Relaxed structures: Fm-3m Pt(100) on Pnnm FeAs2(101)

9 cells of Pt(100) on 2 of FeAs2(101), with [01-1] along [1-1-1]; the film is strained by +1.2% and +0.8% in the plane and −1.6% along its normal. The learned potential PET-MAD placed the film on the substrate, for up to three pairs of terminations. DFT then relaxed up to 6 Å on each side of the interface, with the rest of the substrate held and the rest of the film rigid, and the same atoms of each slab alone.

The strained slab of Fm-3m Pt(100) alone (Pt54), relaxed in r2SCAN+rVV10:
54
Lattice="5.9521 5.9724 0 -5.9521 5.9724 0 0 0 23.04" pbc="T T F"
Pt -1.772 2.108 6.763
Pt -3.756 4.099 6.763
Pt 0.211 4.098 6.763
Pt -5.74 6.089 6.763
Pt -1.772 6.089 6.763
Pt 2.196 6.089 6.763
Pt -3.756 8.08 6.763
Pt 0.212 8.08 6.763
Pt -1.772 10.07 6.763
Pt 0.212 2.108 8.656
Pt -1.772 4.098 8.657
Pt 2.196 4.098 8.656
Pt -3.756 6.089 8.657
Pt 0.212 6.089 8.656
Pt 4.18 6.089 8.656
Pt -1.772 8.08 8.657
Pt 2.196 8.08 8.656
Pt 0.212 10.071 8.657
Pt -1.773 2.107 10.573
Pt -3.757 4.098 10.573
Pt 0.211 4.098 10.573
Pt -5.741 6.089 10.573
Pt -1.772 6.089 10.573
Pt 2.196 6.089 10.573
Pt -3.757 8.08 10.573
Pt 0.211 8.08 10.573
Pt -1.773 10.071 10.573
Pt 0.211 2.108 12.482
Pt -1.773 4.098 12.482
Pt 2.195 4.098 12.482
Pt -3.757 6.089 12.482
Pt 0.211 6.089 12.482
Pt 4.179 6.089 12.482
Pt -1.773 8.08 12.482
Pt 2.195 8.08 12.482
Pt 0.211 10.071 12.482
Pt -1.771 2.107 14.411
Pt -3.755 4.098 14.411
Pt 0.213 4.098 14.411
Pt -5.739 6.088 14.411
Pt -1.771 6.088 14.411
Pt 2.197 6.088 14.411
Pt -3.755 8.079 14.411
Pt 0.213 8.079 14.411
Pt -1.771 10.07 14.411
Pt 0.212 2.107 16.292
Pt -1.772 4.098 16.292
Pt 2.197 4.098 16.292
Pt -3.756 6.089 16.292
Pt 0.213 6.089 16.292
Pt 4.181 6.089 16.292
Pt -1.772 8.08 16.292
Pt 2.197 8.08 16.292
Pt 0.212 10.071 16.292
